Relaxed surfaces of Sc3Hf2N4 (C2/m)

Miller indices refer to the conventional cell with roughly a = 10.7 Å, b = 3.2 Å, c = 7.9 Å, beta = 120.3°. A slab's termination, or an adsorbate's site, needn't be the most stable one. Unless it was free, the lattice is the bulk crystal's, which may come from another functional.

A (31-2) slab (10 Hf, 20 N and 15 Sc atoms), relaxed in r2SCAN:
45
Lattice="7.0672 0 0 -0.0761 7.1778 0 0 0 24.2488" pbc="T T F"
N 2.129 0.715 7.507
N 6.286 2.172 7.585
Sc 5.666 4.369 7.65
N 0.676 5.051 7.575
Hf 2.669 5.873 7.553
N 4.802 6.492 7.578
Sc 7.048 0.025 7.673
Hf 4.282 1.357 7.692
Sc 1.299 2.867 7.65
N 0.003 0.013 9.838
Hf 2.069 0.747 9.802
N 4.215 1.431 9.824
N 1.38 2.883 9.833
N 5.573 4.322 9.822
Sc 6.342 2.149 9.867
Hf 3.535 3.515 9.9
Sc 0.625 5.031 9.866
Sc 4.909 6.475 9.89
Hf 1.344 2.925 12.02
Sc 4.262 1.454 12.123
N 6.352 2.167 12.12
N 3.48 3.608 12.11
Sc 5.603 4.308 12.124
N 0.659 5.009 12.139
N 4.855 6.449 12.128
Sc 6.945 7.162 12.126
Hf 2.796 5.692 12.229
Hf 0.605 5.101 14.349
N 0 0.008 14.425
Hf 2.147 0.692 14.447
N 4.212 1.425 14.411
Sc 6.298 2.142 14.358
Sc 3.514 3.585 14.383
N 5.634 4.295 14.427
N 2.759 5.733 14.415
Sc 4.865 6.468 14.382
Hf 7.001 0.081 16.557
Sc 4.235 1.414 16.576
Sc 5.541 4.247 16.599
Sc 2.841 5.749 16.599
N 2.087 0.723 16.741
N 6.405 2.124 16.671
Hf 1.47 2.743 16.696
N 3.463 3.565 16.674
N 4.921 6.444 16.664

A (101) slab (10 Hf, 20 N and 15 Sc atoms), relaxed in r2SCAN:
45
Lattice="3.2163 0 0 0 16.0715 0 0 0 24.0264" pbc="T T F"
N 1.608 1.465 7.498
N 1.608 11.322 7.468
Hf 0 0.109 7.625
Sc 0 3.301 7.631
N 1.608 4.77 7.577
Sc 0 6.426 7.601
N 1.608 8.012 7.605
Sc 0 9.615 7.637
Hf 0 12.715 7.61
N 0 16.065 9.702
Sc 1.608 1.616 9.805
N 0 3.203 9.776
Sc 1.608 4.822 9.778
N 0 6.428 9.756
Hf 1.608 7.939 9.794
Hf 1.608 11.313 9.814
N 0 12.854 9.763
Sc 1.608 14.44 9.869
Sc 0 0.006 11.966
N 1.608 1.607 11.991
Hf 0 3.101 11.998
Hf 0 6.52 12.029
N 1.608 8.014 12.036
N 1.608 11.235 11.984
Sc 0 12.846 12.013
N 1.608 14.458 12.043
Sc 0 9.615 12.06
Hf 1.608 1.682 14.232
Sc 1.608 4.8 14.248
Sc 1.608 8.006 14.221
Sc 1.608 11.253 14.158
Hf 1.608 14.38 14.212
N 0 3.193 14.271
N 0 6.418 14.25
N 0 9.627 14.324
N 0 12.839 14.264
Sc 0 0.006 16.389
N 1.608 1.609 16.421
Sc 0 3.195 16.425
N 1.608 4.851 16.449
Sc 0 6.32 16.395
Hf 0 9.512 16.402
Hf 0 12.978 16.417
N 1.608 8.156 16.529
N 1.608 14.371 16.559

A (001) slab (4 Hf, 8 N and 6 Sc atoms), relaxed in r2SCAN:
18
Lattice="3.2163 0 0 -1.6082 5.3151 0 0 0 27.0104" pbc="T T F"
Hf 0 4.842 7.579
N 0 0.848 8.098
Sc 1.608 2.332 8.78
N 0 3.859 9.376
Sc 0 0.001 10.172
N 1.608 1.458 10.811
Sc 0 2.921 11.426
N 1.608 4.377 12.161
Hf 1.608 0.424 12.773
Hf 1.608 3.533 14.237
N 0 4.895 14.849
Sc 0 1.036 15.585
N 1.608 2.499 16.2
Sc 0 3.955 16.838
N 0 0.097 17.635
Sc 1.608 1.625 18.23
N 0 3.109 18.913
Hf 1.608 4.43 19.431

A (201) slab (8 Hf, 16 N and 12 Sc atoms), relaxed in r2SCAN:
36
Lattice="3.2163 0 0 1.6082 11.4665 0 0 0 26.8857" pbc="T T F"
Hf 1.608 8.975 7.587
N 3.216 7.573 7.782
Sc 1.608 5.965 8.229
N 3.216 4.447 8.521
Sc 1.608 2.887 8.803
N 3.216 1.35 9.11
Sc 3.216 11.312 9.313
N 1.608 9.588 9.592
Hf 3.216 8.103 10.033
Hf 3.216 4.796 10.682
N 1.608 3.322 10.938
Sc 3.216 1.724 11.221
N 1.608 0.157 11.555
Sc 1.608 10.048 11.827
N 3.216 8.451 12.154
Sc 1.608 6.893 12.575
N 3.216 5.29 12.864
Hf 1.608 3.851 13.166
Hf 1.608 0.464 13.72
N 1.608 10.492 14.021
Sc 3.216 8.888 14.31
N 1.608 7.33 14.732
Sc 3.216 5.733 15.059
N 1.608 4.158 15.33
Sc 3.216 2.59 15.664
N 1.608 0.993 15.948
Hf 1.608 10.985 16.204
Hf 1.608 7.678 16.853
N 3.216 6.193 17.294
Sc 1.608 4.469 17.572
N 3.216 2.965 17.776
Sc 1.608 1.428 18.082
N 1.608 11.334 18.365
Sc 3.216 9.816 18.657
N 1.608 8.209 19.103
Hf 3.216 6.807 19.298
